Relaxed structures: I41/amd NbBO4(100) on I-42d CuGaSe2(101)

2 cells of NbBO4(100) on 2 of CuGaSe2(101), with [001] along [010]; the film is strained by +2.1% and −0.4% in the plane and −0.4% along its normal. The learned potential PET-MAD placed the film on the substrate, for up to three pairs of terminations. DFT then relaxed up to 6 Å on each side of the interface, with the rest of the substrate held and the rest of the film rigid, and the same atoms of each slab alone.

The interface (24 B, 20 Cu, 20 Ga, 24 Nb, 96 O and 40 Se atoms), relaxed in r2SCAN+rVV10:
224
Lattice="5.5943 0 0 0 12.3769 0 0 0 57.6" pbc="T T F"
Se 4.212 5.305 7.277
Se 1.415 11.493 7.277
Se 1.314 2.914 8.288
Se 4.111 9.103 8.288
Ga 2.404 0.838 8.465
Ga 5.201 7.027 8.465
Ga 2.785 4.657 9.061
Ga 5.582 10.845 9.061
Se 4.281 0.423 9.84
Se 1.484 6.612 9.84
Cu 0.112 2.336 10.281
Cu 2.91 8.524 10.281
Se 4.198 4.105 10.978
Se 1.401 10.294 10.978
Cu 5.562 5.978 11.594
Cu 2.765 12.167 11.594
Se 1.393 1.666 12.212
Se 4.191 7.855 12.212
Ga 2.797 3.527 12.853
Ga 0 9.715 12.853
Se 1.377 5.39 13.477
Se 4.174 11.579 13.477
Ga 0 1.065 14.101
Ga 2.797 7.253 14.101
Se 4.196 2.938 14.744
Se 1.399 9.126 14.744
Cu 0 4.791 15.348
Cu 2.797 10.98 15.348
Se 1.42 0.466 15.972
Se 4.217 6.654 15.972
Cu 2.797 2.329 16.596
Cu 0 8.518 16.596
Se 1.399 4.183 17.2
Se 4.196 10.371 17.2
Ga 2.797 6.055 17.843
Ga 0 12.244 17.843
Se 4.174 1.73 18.467
Se 1.377 7.919 18.467
Ga 0 3.593 19.091
Ga 2.797 9.782 19.091
Se 4.196 5.466 19.734
Se 1.399 11.655 19.734
Cu 2.797 1.131 20.338
Cu 0 7.32 20.338
Se 1.42 2.994 20.962
Se 4.217 9.183 20.962
Cu 2.797 4.858 21.586
Cu 0 11.046 21.586
Se 4.196 0.523 22.191
Se 1.399 6.711 22.191
Ga 0 2.396 22.834
Ga 2.797 8.584 22.834
Se 4.174 4.259 23.457
Se 1.377 10.447 23.457
Ga 0 6.122 24.081
Ga 2.797 12.31 24.081
Se 1.399 1.806 24.724
Se 4.196 7.995 24.724
Cu 2.797 3.66 25.329
Cu 0 9.848 25.329
Se 1.42 5.523 25.953
Se 4.217 11.711 25.953
Cu 2.718 7.42 26.499
Cu 0.044 1.191 26.61
Se 4.225 3.01 27.216
Se 1.365 9.285 27.162
Ga 5.589 4.896 27.843
Ga 2.742 11.162 27.793
Se 4.099 6.821 28.326
Se 1.503 0.69 28.477
Ga 5.419 8.737 28.93
Ga 3.106 2.465 29.333
Se 1.699 4.569 29.556
Se 4 10.537 29.759
Cu 5.379 0.033 29.955
Cu 2.431 6.835 29.994
Se 0.648 7.989 30.955
Se 5.01 2.058 31.06
Cu 2.387 9.552 31.224
Cu 1.776 3.085 31.337
O 2.604 1.907 32.666
O 2.058 4.85 32.726
O 2.093 11.021 32.683
O 2.875 8.072 32.761
O 4.194 6.003 33.609
O 4.136 12.194 33.599
O 0.731 0.709 33.725
Nb 4.438 1.817 33.705
O 4.147 3.837 33.697
B 3.138 4.907 33.703
O 4.226 10.024 33.66
B 3.155 11.095 33.681
B 1.71 1.817 33.771
O 0.708 2.912 33.823
O 0.817 6.907 33.76
B 1.834 8.013 33.788
Nb 4.567 8.003 33.823
O 0.808 9.098 33.828
Nb 0.437 11.107 33.835
Nb 0.42 4.914 33.859
O 2.716 1.781 34.887
O 2.261 4.951 34.929
O 2.77 7.981 34.947
O 2.268 11.12 34.902
O 4.97 1.804 35.762
O 5.576 4.936 35.779
O 5 7.996 35.78
O 5.583 11.117 35.769
O 1.364 0.711 36.874
B 0.375 1.818 36.856
Nb 3.194 1.818 36.871
O 1.361 2.93 36.857
O 3.625 3.808 36.889
Nb 1.808 4.912 36.889
B 4.587 4.917 36.906
O 3.626 6.023 36.911
O 1.37 6.901 36.898
B 0.405 8.008 36.891
Nb 3.196 8.008 36.9
O 1.369 9.122 36.881
O 3.631 9.995 36.882
Nb 1.81 11.11 36.882
B 4.593 11.105 36.897
O 3.623 12.207 36.9
O 5.016 1.82 37.988
O 5.576 4.914 37.988
O 5.016 8.009 37.988
O 5.576 11.103 37.988
O 2.779 1.821 38.867
O 2.219 4.914 38.867
O 2.779 8.009 38.867
O 2.219 11.102 38.867
O 0.821 0.717 39.975
B 1.8 1.82 39.975
Nb 4.596 1.82 39.975
O 0.82 2.923 39.975
O 4.178 3.811 39.975
Nb 0.402 4.914 39.975
B 3.198 4.914 39.975
O 4.177 6.018 39.975
O 0.821 6.905 39.975
B 1.8 8.009 39.975
Nb 4.596 8.008 39.975
O 0.82 9.111 39.975
O 4.178 10 39.975
Nb 0.402 11.103 39.975
B 3.198 11.103 39.975
O 4.177 12.206 39.975
O 2.779 1.82 41.082
O 2.219 4.914 41.082
O 2.779 8.008 41.082
O 2.219 11.103 41.082
O 5.017 1.819 41.962
O 5.576 4.915 41.962
O 5.017 8.008 41.962
O 5.576 11.103 41.962
O 1.381 0.717 43.069
B 0.401 1.82 43.069
Nb 3.199 1.82 43.069
O 1.38 2.924 43.069
O 3.618 3.811 43.069
Nb 1.799 4.914 43.069
B 4.597 4.915 43.069
O 3.617 6.017 43.07
O 1.381 6.906 43.069
B 0.401 8.009 43.069
Nb 3.199 8.009 43.069
O 1.38 9.112 43.069
O 3.618 10 43.069
Nb 1.799 11.103 43.069
B 4.597 11.103 43.069
O 3.617 12.206 43.07
O 5.016 1.82 44.176
O 5.576 4.914 44.177
O 5.016 8.009 44.176
O 5.576 11.103 44.177
O 2.779 1.821 45.056
O 2.219 4.914 45.056
O 2.779 8.009 45.056
O 2.219 11.102 45.056
O 0.838 0.712 46.151
B 1.804 1.82 46.157
Nb 4.607 1.819 46.159
O 0.836 2.927 46.152
O 4.164 3.805 46.151
Nb 0.392 4.914 46.16
B 3.194 4.912 46.157
O 4.162 6.021 46.152
O 0.838 6.9 46.151
B 1.804 8.008 46.157
Nb 4.607 8.007 46.159
O 0.836 9.116 46.152
O 4.164 9.994 46.151
Nb 0.392 11.103 46.16
B 3.194 11.1 46.157
O 4.162 12.209 46.152
O 2.8 1.821 47.276
O 2.2 4.914 47.276
O 2.8 8.009 47.276
O 2.2 11.102 47.276
O 5.072 1.818 48.112
O 5.522 4.913 48.115
O 5.072 8.007 48.112
O 5.522 11.101 48.115
Nb 3.3 1.819 49.22
Nb 1.699 4.912 49.221
Nb 3.3 8.007 49.22
Nb 1.699 11.1 49.221
O 1.414 0.735 49.393
B 0.386 1.817 49.377
O 1.412 2.903 49.394
O 3.586 3.829 49.395
B 4.614 4.912 49.376
O 3.586 5.997 49.392
O 1.414 6.924 49.393
B 0.386 8.006 49.377
O 1.412 9.091 49.394
O 3.586 10.018 49.395
B 4.614 11.101 49.376
O 3.586 12.185 49.392
O 4.903 1.819 50.325
O 0.096 4.915 50.325
O 4.903 8.008 50.325
O 0.096 11.104 50.325

The strained slab of I41/amd NbBO4(100) alone (24 B, 24 Nb and 96 O atoms), relaxed in r2SCAN+rVV10:
144
Lattice="5.5943 0 0 0 12.3769 0 0 0 30.72" pbc="T T F"
O 2.875 1.824 6.572
O 2.077 4.918 6.572
O 2.875 8.012 6.571
O 2.077 11.106 6.571
O 0.756 0.743 7.484
B 1.788 1.823 7.518
O 0.757 2.904 7.485
O 4.195 3.837 7.484
B 3.164 4.918 7.518
O 4.195 5.999 7.484
O 0.757 6.932 7.484
B 1.788 8.012 7.517
O 0.757 9.092 7.484
O 4.195 10.026 7.484
B 3.164 11.106 7.517
O 4.195 12.187 7.485
Nb 4.481 1.823 7.66
Nb 0.471 4.918 7.66
Nb 4.481 8.012 7.66
Nb 0.471 11.106 7.66
O 2.691 1.823 8.769
O 2.26 4.918 8.769
O 2.692 8.012 8.769
O 2.26 11.107 8.769
O 4.968 1.824 9.605
O 5.578 4.919 9.605
O 4.967 8.012 9.605
O 5.579 11.107 9.605
O 1.341 0.714 10.729
B 0.374 1.824 10.729
Nb 3.163 1.824 10.724
O 1.341 2.934 10.728
O 3.61 3.808 10.728
Nb 1.788 4.918 10.724
B 4.578 4.918 10.729
O 3.61 6.028 10.729
O 1.341 6.903 10.729
B 0.374 8.012 10.729
Nb 3.163 8.012 10.724
O 1.341 9.122 10.728
O 3.611 9.997 10.728
Nb 1.788 11.107 10.724
B 4.578 11.107 10.729
O 3.61 12.217 10.728
O 4.993 1.824 11.826
O 5.552 4.919 11.827
O 4.993 8.013 11.826
O 5.552 11.107 11.827
O 2.755 1.825 12.706
O 2.196 4.918 12.706
O 2.755 8.014 12.706
O 2.196 11.106 12.706
O 0.797 0.721 13.813
B 1.777 1.825 13.813
Nb 4.573 1.824 13.814
O 0.797 2.927 13.814
O 4.155 3.816 13.814
Nb 0.378 4.919 13.813
B 3.175 4.919 13.813
O 4.154 6.022 13.813
O 0.797 6.91 13.813
B 1.777 8.013 13.813
Nb 4.573 8.013 13.814
O 0.797 9.116 13.814
O 4.155 10.004 13.814
Nb 0.378 11.107 13.813
B 3.175 11.107 13.813
O 4.154 12.211 13.813
O 2.755 1.824 14.921
O 2.196 4.919 14.921
O 2.755 8.013 14.921
O 2.196 11.107 14.921
O 4.993 1.824 15.8
O 5.552 4.919 15.8
O 4.993 8.012 15.8
O 5.552 11.108 15.8
O 1.357 0.721 16.908
B 0.378 1.824 16.907
Nb 3.175 1.824 16.908
O 1.357 2.928 16.908
O 3.595 3.816 16.907
Nb 1.776 4.918 16.908
B 4.574 4.919 16.908
O 3.594 6.022 16.908
O 1.357 6.91 16.908
B 0.378 8.013 16.907
Nb 3.175 8.013 16.908
O 1.357 9.116 16.908
O 3.595 10.004 16.907
Nb 1.776 11.107 16.908
B 4.574 11.107 16.908
O 3.594 12.21 16.908
O 4.993 1.824 18.015
O 5.552 4.919 18.015
O 4.993 8.013 18.015
O 5.552 11.107 18.015
O 2.755 1.825 18.894
O 2.196 4.918 18.894
O 2.755 8.014 18.894
O 2.196 11.106 18.894
O 0.814 0.716 19.989
B 1.781 1.824 19.996
Nb 4.584 1.823 19.998
O 0.812 2.932 19.99
O 4.14 3.81 19.99
Nb 0.369 4.919 19.998
B 3.171 4.916 19.996
O 4.138 6.025 19.991
O 0.814 6.904 19.989
B 1.781 8.012 19.996
Nb 4.584 8.011 19.998
O 0.812 9.12 19.99
O 4.14 9.998 19.99
Nb 0.369 11.107 19.998
B 3.171 11.105 19.996
O 4.138 12.214 19.991
O 2.777 1.825 21.114
O 2.177 4.918 21.114
O 2.777 8.013 21.114
O 2.177 11.107 21.114
O 5.049 1.823 21.951
O 5.499 4.917 21.953
O 5.049 8.011 21.951
O 5.499 11.106 21.953
Nb 3.277 1.823 23.058
Nb 1.676 4.916 23.06
Nb 3.277 8.011 23.058
Nb 1.676 11.104 23.06
O 1.391 0.74 23.231
B 0.363 1.821 23.215
O 1.389 2.907 23.233
O 3.563 3.833 23.233
B 4.59 4.917 23.214
O 3.563 6.001 23.231
O 1.391 6.928 23.231
B 0.363 8.01 23.215
O 1.389 9.095 23.233
O 3.563 10.022 23.233
B 4.59 11.105 23.214
O 3.563 12.19 23.231
O 4.88 1.824 24.164
O 0.072 4.92 24.164
O 4.88 8.012 24.164
O 0.072 11.108 24.164

The interface (24 B, 20 Cu, 20 Ga, 24 Nb, 96 O and 40 Se atoms), relaxed in r2SCAN+rVV10:
224
Lattice="5.5943 0 0 0 12.3769 0 0 0 57.6" pbc="T T F"
Se 3.815 1.667 7.226
Se 1.018 7.855 7.226
Cu 5.514 0.382 7.916
Cu 2.717 6.571 7.916
Cu 5.272 2.949 8.511
Cu 2.475 9.137 8.511
Se 4.3 5.226 8.809
Se 1.503 11.415 8.809
Ga 2.882 1.01 9.317
Ga 0.085 7.199 9.317
Se 1.42 2.841 10.062
Se 4.217 9.029 10.062
Ga 2.802 4.752 10.659
Ga 0.004 10.941 10.659
Se 4.192 0.419 11.297
Se 1.395 6.607 11.297
Cu 5.589 2.265 11.9
Cu 2.792 8.454 11.9
Se 4.217 4.126 12.524
Se 1.42 10.314 12.524
Cu 0 5.989 13.148
Cu 2.797 12.177 13.148
Se 1.399 1.654 13.752
Se 4.196 7.842 13.752
Ga 2.797 3.527 14.395
Ga 0 9.715 14.395
Se 1.377 5.39 15.019
Se 4.174 11.579 15.019
Ga 0 1.065 15.643
Ga 2.797 7.253 15.643
Se 4.196 2.938 16.286
Se 1.399 9.126 16.286
Cu 0 4.791 16.891
Cu 2.797 10.98 16.891
Se 1.42 0.466 17.514
Se 4.217 6.654 17.514
Cu 2.797 2.329 18.138
Cu 0 8.518 18.138
Se 1.399 4.183 18.743
Se 4.196 10.371 18.743
Ga 2.797 6.055 19.386
Ga 0 12.244 19.386
Se 4.174 1.73 20.009
Se 1.377 7.919 20.009
Ga 0 3.593 20.633
Ga 2.797 9.782 20.633
Se 4.196 5.466 21.276
Se 1.399 11.655 21.276
Cu 2.797 1.131 21.881
Cu 0 7.32 21.881
Se 1.42 2.994 22.505
Se 4.217 9.183 22.505
Cu 2.797 4.858 23.128
Cu 0 11.046 23.128
Se 4.196 0.523 23.733
Se 1.399 6.711 23.733
Ga 0 2.396 24.376
Ga 2.797 8.584 24.376
Se 4.174 4.259 25
Se 1.377 10.447 25
Ga 0 6.122 25.623
Ga 2.797 12.31 25.623
Se 1.434 1.807 26.241
Se 4.168 7.976 26.297
Cu 2.807 3.675 26.931
Cu 0.007 9.798 26.888
Se 1.45 5.612 27.45
Se 4.218 11.677 27.511
Cu 0.162 1.049 28.142
Cu 2.892 7.41 28.299
Se 4.491 3.05 28.525
Se 1.313 9.202 28.832
Ga 2.697 11.112 29.315
Ga 0.016 5.099 29.365
Ga 2.444 2.623 29.57
Se 1.407 0.584 30.117
Se 4.219 6.84 30.235
Se 1.813 4.483 30.742
Ga 0.029 8.742 30.88
Se 3.732 10.25 31.34
O 0.801 8.678 32.641
O 0.987 2.413 32.812
O 0.182 5.552 32.813
O 0.294 11.688 32.793
O 2.295 6.651 33.638
O 2.346 0.398 33.701
O 4.475 1.356 33.677
B 5.492 2.431 33.748
O 4.457 3.525 33.704
O 4.446 7.571 33.704
O 2.285 4.467 33.801
B 1.267 5.558 33.766
B 5.488 8.626 33.797
B 1.302 11.727 33.797
Nb 4.214 11.713 33.815
Nb 2.594 2.432 33.885
Nb 4.151 5.538 33.87
Nb 2.671 8.667 33.864
O 2.262 10.586 33.892
O 4.525 9.717 34
O 0.876 8.531 34.903
O 0.798 2.429 34.994
O 0.358 5.579 34.99
O 0.365 11.8 34.992
O 3.087 2.423 35.817
O 3.687 5.557 35.815
O 3.088 8.578 35.82
O 3.698 11.748 35.814
O 1.725 0.453 36.948
Nb 1.281 2.432 36.941
B 4.087 2.437 36.943
O 5.046 3.554 36.933
O 1.728 4.421 36.93
B 2.69 5.534 36.94
Nb 5.497 5.529 36.939
O 5.064 7.52 36.937
Nb 1.284 8.625 36.93
B 4.091 8.62 36.934
O 5.061 9.727 36.906
O 1.729 10.603 36.908
B 2.703 11.723 36.917
Nb 5.487 11.728 36.93
O 5.055 1.337 36.959
O 1.722 6.64 36.955
O 3.111 2.439 38.035
O 3.67 5.533 38.035
O 3.111 8.627 38.035
O 3.67 11.721 38.035
O 0.873 2.439 38.914
O 0.314 5.532 38.914
O 0.873 8.628 38.914
O 0.314 11.72 38.914
O 2.272 0.448 40.022
O 4.509 1.335 40.021
Nb 2.691 2.438 40.022
B 5.489 2.439 40.022
O 4.509 3.541 40.022
O 2.272 4.43 40.022
B 1.292 5.533 40.022
Nb 4.09 5.533 40.022
O 2.272 6.636 40.022
O 4.509 7.524 40.021
Nb 2.691 8.627 40.022
B 5.489 8.627 40.022
O 4.509 9.73 40.022
O 2.272 10.618 40.022
B 1.292 11.721 40.022
Nb 4.09 11.721 40.022
O 0.873 2.438 41.129
O 0.314 5.533 41.129
O 0.873 8.627 41.129
O 0.314 11.721 41.129
O 3.111 2.438 42.008
O 3.67 5.533 42.008
O 3.111 8.626 42.008
O 3.67 11.722 42.008
O 1.712 0.447 43.116
O 5.069 1.335 43.116
Nb 1.293 2.438 43.116
B 4.09 2.439 43.116
O 5.069 3.542 43.116
O 1.712 4.43 43.115
B 2.691 5.533 43.116
Nb 5.488 5.533 43.116
O 1.712 6.636 43.116
O 5.069 7.524 43.116
Nb 1.293 8.627 43.116
B 4.09 8.627 43.116
O 5.069 9.73 43.116
O 1.712 10.618 43.115
B 2.691 11.721 43.116
Nb 5.488 11.721 43.116
O 3.111 2.439 44.223
O 3.67 5.533 44.223
O 3.111 8.627 44.223
O 3.67 11.721 44.223
O 0.873 2.439 45.103
O 0.314 5.532 45.102
O 0.873 8.628 45.103
O 0.314 11.72 45.102
O 2.256 0.451 46.199
O 4.526 1.33 46.197
Nb 2.702 2.437 46.206
B 5.493 2.438 46.204
O 4.524 3.546 46.198
O 2.258 4.424 46.198
B 1.288 5.53 46.204
Nb 4.08 5.533 46.206
O 2.256 6.639 46.199
O 4.526 7.519 46.197
Nb 2.702 8.626 46.206
B 5.493 8.627 46.204
O 4.524 9.734 46.198
O 2.258 10.612 46.198
B 1.288 11.719 46.204
Nb 4.08 11.721 46.206
O 0.894 2.439 47.323
O 0.295 5.532 47.322
O 0.894 8.628 47.323
O 0.295 11.721 47.322
O 3.166 2.437 48.159
O 3.616 5.531 48.162
O 3.166 8.625 48.159
O 3.616 11.72 48.162
Nb 1.394 2.437 49.267
Nb 5.388 5.53 49.268
Nb 1.394 8.626 49.267
Nb 5.388 11.719 49.268
O 1.68 0.427 49.439
O 5.103 1.354 49.439
B 4.075 2.436 49.424
O 5.101 3.521 49.441
O 1.681 4.447 49.441
B 2.708 5.531 49.422
O 1.68 6.615 49.439
O 5.103 7.542 49.439
B 4.075 8.624 49.424
O 5.101 9.71 49.441
O 1.681 10.636 49.441
B 2.708 11.719 49.422
O 2.998 2.438 50.372
O 3.784 5.534 50.372
O 2.998 8.626 50.372
O 3.784 11.722 50.372
